Relaxed structures: Fm-3m NaF(100) on R-3m RbLaSe2(10-14)

4 cells of NaF(100) on 1 of RbLaSe2(10-14), with [001] along [1-210]; the film is strained by +3.5% and −2.3% in the plane and +0.1% along its normal. The learned potential PET-MAD placed the film on the substrate, for up to three pairs of terminations. DFT then relaxed up to 6 Å on each side of the interface, with the rest of the substrate held and the rest of the film rigid, and the same atoms of each slab alone.

The interface (32 F, 6 La, 32 Na, 6 Rb and 12 Se atoms), relaxed in r2SCAN+rVV10:
88
Lattice="4.4428 0 0 0 9.4079 0 0 0 50.4" pbc="T T F"
Se 0 1.649 7.518
Rb 2.224 8.343 7.598
La 2.22 3.541 7.899
Se 4.439 5.635 7.906
Se 2.219 3.689 10.802
Rb 4.442 1.017 10.904
La 4.44 5.773 10.894
Se 2.215 7.802 11.092
Se 0 5.765 13.934
Rb 2.221 3.114 14.129
La 2.221 7.818 14.129
Se 0 0.463 14.323
Se 2.221 7.863 17.159
La 0 0.508 17.354
Rb 0 5.212 17.354
Se 2.221 2.561 17.549
Se 4.438 0.545 20.386
Rb 2.217 7.297 20.55
La 2.216 2.591 20.586
Se 4.436 4.638 20.72
Se 2.211 2.704 23.652
La 4.429 4.792 23.707
Rb 4.431 0.025 23.782
Se 2.209 6.75 23.945
F 4.409 4.738 26.248
F 4.4 0.1 26.73
Na 2.185 4.832 26.739
Na 4.397 2.411 26.777
Na 4.395 7.182 26.755
Na 2.179 0.087 26.901
F 2.176 2.455 27.018
F 2.174 7.168 27.1
Na 4.397 0.099 29.126
F 4.396 2.483 29.15
F 2.177 4.802 29.109
F 2.175 0.113 29.19
Na 2.175 2.459 29.194
Na 4.4 4.809 29.18
F 4.395 7.126 29.171
Na 2.173 7.161 29.236
F 4.394 0.106 31.448
Na 2.172 0.11 31.462
F 2.173 2.467 31.47
Na 4.394 2.45 31.453
Na 2.174 4.806 31.455
F 4.395 4.808 31.453
F 2.173 7.154 31.485
Na 4.394 7.168 31.464
F 2.172 0.108 33.749
Na 4.393 0.108 33.749
Na 2.172 2.46 33.749
F 4.393 2.46 33.749
F 2.172 4.812 33.749
Na 4.393 4.812 33.749
Na 2.172 7.164 33.749
F 4.393 7.164 33.749
Na 2.172 0.108 36.024
F 4.393 0.108 36.024
F 2.172 2.46 36.024
Na 4.393 2.46 36.024
Na 2.172 4.812 36.024
F 4.393 4.812 36.024
F 2.172 7.164 36.024
Na 4.393 7.164 36.024
F 2.172 0.108 38.299
Na 4.393 0.108 38.299
Na 2.172 2.46 38.299
F 4.393 2.46 38.299
F 2.172 4.812 38.299
Na 4.393 4.812 38.299
Na 2.172 7.164 38.299
F 4.393 7.164 38.299
Na 2.177 0.113 40.59
F 4.4 0.11 40.584
F 2.179 2.462 40.584
Na 4.398 2.465 40.59
Na 2.177 4.817 40.59
F 4.4 4.814 40.584
F 2.179 7.166 40.584
Na 4.398 7.169 40.59
F 2.173 0.107 42.895
Na 4.393 0.108 42.861
Na 2.172 2.46 42.861
F 4.394 2.459 42.895
F 2.173 4.811 42.895
Na 4.393 4.812 42.861
Na 2.172 7.164 42.861
F 4.394 7.163 42.895

The strained slab of Fm-3m NaF(100) alone (32 F and 32 Na atoms), relaxed in r2SCAN+rVV10:
64
Lattice="4.4428 0 0 0 9.4079 0 0 0 30.24" pbc="T T F"
Na 2.166 0.113 7.143
F 4.388 0.113 7.123
F 2.167 2.465 7.122
Na 4.388 2.462 7.136
Na 2.166 4.817 7.138
F 4.388 4.816 7.123
F 2.167 7.169 7.121
Na 4.388 7.169 7.136
F 2.166 0.114 9.42
Na 4.388 0.113 9.415
Na 2.166 2.468 9.416
F 4.388 2.465 9.419
F 2.166 4.819 9.42
Na 4.388 4.817 9.417
Na 2.166 7.17 9.416
F 4.388 7.171 9.418
Na 2.166 0.115 11.707
F 4.388 0.115 11.707
F 2.166 2.467 11.706
Na 4.387 2.465 11.706
Na 2.166 4.818 11.706
F 4.388 4.819 11.706
F 2.167 7.171 11.706
Na 4.388 7.171 11.706
F 2.167 0.115 13.993
Na 4.388 0.115 13.993
Na 2.167 2.467 13.993
F 4.388 2.467 13.993
F 2.167 4.819 13.993
Na 4.388 4.819 13.993
Na 2.167 7.171 13.993
F 4.388 7.171 13.993
Na 2.167 0.115 16.268
F 4.388 0.115 16.268
F 2.167 2.467 16.268
Na 4.388 2.467 16.268
Na 2.167 4.819 16.268
F 4.388 4.819 16.268
F 2.167 7.171 16.268
Na 4.388 7.171 16.268
F 2.167 0.115 18.543
Na 4.388 0.115 18.543
Na 2.167 2.467 18.543
F 4.388 2.467 18.543
F 2.167 4.819 18.543
Na 4.388 4.819 18.543
Na 2.167 7.171 18.543
F 4.388 7.171 18.543
Na 2.172 0.12 20.834
F 4.395 0.117 20.829
F 2.174 2.469 20.829
Na 4.393 2.472 20.834
Na 2.172 4.824 20.834
F 4.395 4.821 20.829
F 2.174 7.173 20.829
Na 4.393 7.176 20.834
F 2.168 0.114 23.139
Na 4.388 0.115 23.105
Na 2.167 2.466 23.105
F 4.389 2.466 23.139
F 2.168 4.818 23.139
Na 4.388 4.819 23.105
Na 2.167 7.17 23.105
F 4.389 7.17 23.139
